Relaxed surfaces of NaSb2Ta7W10 (P4/mmm)

Miller indices refer to the conventional cell with roughly a = 3.2 Å, c = 34.3 Å. A slab's termination, or an adsorbate's site, needn't be the most stable one. Unless it was free, the lattice is the bulk crystal's, which may come from another functional.

A (001) slab (NaSb2Ta7W10), relaxed in r2SCAN with the first 15 atoms held:
20
Lattice="3.2316 0 0 0 3.2316 0 0 0 46.5572" pbc="T T F"
Ta 0 0 12.434
W 1.616 1.616 14.084
W 0 0 15.599
Ta 1.616 1.616 17.24
W 0 0 18.873
W 1.616 1.616 20.398
Ta 0 0 22.035
W 1.616 1.616 23.672
W 0 0 25.197
Ta 1.616 1.616 26.83
W 0 0 28.471
W 1.616 1.616 29.985
Ta 0 0 31.636
W 1.616 1.616 33.251
Ta 0 0 34.77
Sb 1.616 1.616 7.358
Ta 0 0 9.314
W 1.616 1.616 10.827
Sb 1.616 1.616 36.609
Na 0 0 39.079
